Relaxed structures: FeCoP4

In FeCoP4, one P atom in 16 (next to 2 Co, 1 Fe and 1 P) was replaced by B, C or Sb. All runs used one cell of 24 atoms, in which the atoms and the lattice relaxed.

FeCoP4 (P2/m), spin-polarized, relaxed in r2SCAN:
{"group": "P2/m", "cell": {"a": 4.882, "b": 2.81, "c": 5.605, "beta": 90.06}, "sites": [["Co", "1h", 0.5, 0.5, 0.5], ["Fe", "1a", 0, 0, 0], ["P", "2m", 0.1711, 0, 0.3676], ["P", "2n", 0.3248, 0.5, 0.8733]]}

FeCoP4 (P2/m), spin-polarized, relaxed in HSE06:
{"group": "P2/m", "cell": {"a": 4.867, "b": 2.768, "c": 5.595, "beta": 90.0}, "sites": [["Co", "1h", 0.5, 0.5, 0.5], ["Fe", "1a", 0, 0, 0], ["P", "2m", 0.1703, 0, 0.3677], ["P", "2n", 0.3258, 0.5, 0.8739]]}

B substituting for P (next to 2 Co, 1 Fe and 1 P) in FeCoP4 (P2/m), 1 in 16, spin-polarized, relaxed in r2SCAN:
24
Lattice="4.9003 5.4343 -0.0011 4.9003 -5.4343 -0.0011 -4.8904 0 -5.5888" pbc="T T T"
Fe -4.886 0 -5.583
P 1.613 -4.083 -4.862
P 1.608 -1.334 -4.884
P 1.608 1.334 -4.884
P 1.613 4.083 -4.862
P 4.065 -2.709 -3.526
P -0.832 0 -3.541
P 4.065 2.709 -3.526
P 4.188 0 -3.419
Co 2.456 -4.096 -2.794
Co 2.446 -1.351 -2.799
Co 2.446 1.351 -2.799
Co 2.456 4.096 -2.794
P 0.838 -2.807 -2.067
P 0.83 0 -2.064
B 5.681 0 -2.061
P 0.838 2.807 -2.067
P 3.289 -4.094 -0.729
P 3.302 -1.345 -0.734
P 3.302 1.345 -0.734
P 3.289 4.094 -0.729
Fe 4.899 -2.717 -0.006
Fe 4.898 0 -0.03
Fe 4.899 2.717 -0.006

B substituting for P (next to 2 Co, 1 Fe and 1 P) in FeCoP4 (P2/m), 1 in 16, spin-polarized, relaxed in PBEsol:
24
Lattice="4.8976 5.3465 0.0015 4.8976 -5.3465 0.0015 -4.8906 0 -5.5367" pbc="T T T"
Fe 4.906 0 -5.526
P 1.608 -4.018 -4.802
P 1.604 -1.317 -4.821
P 1.604 1.317 -4.821
P 1.608 4.018 -4.802
P 4.06 -2.667 -3.502
P -0.826 0 -3.527
P 4.06 2.667 -3.502
P 4.188 0 -3.381
Co 2.449 -4.039 -2.765
Co 2.44 -1.345 -2.77
Co 2.44 1.345 -2.77
Co 2.449 4.039 -2.765
P 0.833 -2.767 -2.033
P 0.83 0 -2.032
B 5.696 0 -2.039
P 0.833 2.767 -2.033
P 3.287 -4.028 -0.729
P 3.299 -1.326 -0.738
P 3.299 1.326 -0.738
P 3.287 4.028 -0.729
Fe 4.895 -2.673 -0.004
Fe 4.899 0 -0.034
Fe 4.895 2.673 -0.004

C substituting for P (next to 2 Co, 1 Fe and 1 P) in FeCoP4 (P2/m), 1 in 16, spin-polarized, relaxed in PBEsol:
24
Lattice="4.8399 5.4187 0.0133 4.8399 -5.4187 0.0133 -4.8464 0 -5.5244" pbc="T T T"
Fe 4.841 0 -5.478
P 1.566 -4.067 -4.775
P 1.582 -1.335 -4.785
P 1.582 1.335 -4.785
P 1.566 4.067 -4.775
P 3.982 -2.737 -3.468
P -0.835 0 -3.538
P 3.982 2.737 -3.468
P 4.195 0 -3.311
Co 2.347 -4.154 -2.731
Co 2.433 -1.33 -2.746
Co 2.433 1.33 -2.746
Co 2.347 4.154 -2.731
C 5.637 0 -2.059
P 0.828 -2.732 -2.028
P 0.822 0 -2.026
P 0.828 2.732 -2.028
P 3.246 -4.089 -0.716
P 3.261 -1.355 -0.727
P 3.261 1.355 -0.727
P 3.246 4.089 -0.716
Fe 4.866 0 -0.08
Fe 4.836 -2.708 0.006
Fe 4.836 2.708 0.006

Sb substituting for P (next to 2 Co, 1 Fe and 1 P) in FeCoP4 (P2/m), 1 in 16, spin-polarized, relaxed in r2SCAN:
24
Lattice="4.9113 5.7129 -0.0068 4.9113 -5.7129 -0.0068 -4.8949 0 -5.6476" pbc="T T T"
Fe 0.026 -2.925 -5.647
Fe 0.026 2.925 -5.647
Fe -0.042 0 -5.525
P 1.64 -4.257 -4.926
P 1.583 -1.428 -4.931
P 1.583 1.428 -4.931
P 1.64 4.257 -4.926
P 3.955 0 -3.692
P 4.113 -2.785 -3.59
P 4.113 2.785 -3.59
P -0.936 0 -3.49
Co 2.546 -4.047 -2.856
Co 2.546 4.047 -2.856
Co 2.445 -1.408 -2.838
Co 2.445 1.408 -2.838
P 0.863 -2.816 -2.087
P 0.821 0 -2.088
Sb 5.831 0 -2.1
P 0.863 2.816 -2.087
P 3.313 -4.244 -0.746
P 3.325 -1.414 -0.707
P 3.325 1.414 -0.707
P 3.313 4.244 -0.746
Fe -0.012 0 -0.026

Sb substituting for P (next to 2 Co, 1 Fe and 1 P) in FeCoP4 (P2/m), 1 in 16, spin-polarized, relaxed in PBEsol:
24
Lattice="4.9065 5.6069 -0.0121 4.9065 -5.6069 -0.0121 -4.884 0 -5.5918" pbc="T T T"
Fe 0.032 -2.843 -5.597
Fe 0.032 2.843 -5.597
Fe -0.039 0 -5.473
P 1.642 -4.18 -4.874
P 1.592 -1.4 -4.87
P 1.592 1.4 -4.87
P 1.642 4.18 -4.874
P 3.951 0 -3.685
P 4.114 -2.733 -3.572
P 4.114 2.733 -3.572
P -0.938 0 -3.47
Co 2.545 -3.973 -2.833
Co 2.451 -1.382 -2.813
Co 2.451 1.382 -2.813
Co 2.545 3.973 -2.833
P 0.867 -2.753 -2.055
P 0.827 0 -2.059
Sb 5.819 0 -2.082
P 0.867 2.753 -2.055
P 3.312 -4.167 -0.753
P 3.312 4.167 -0.753
P 3.318 -1.391 -0.722
P 3.318 1.391 -0.722
Fe -0.007 0 -0.026
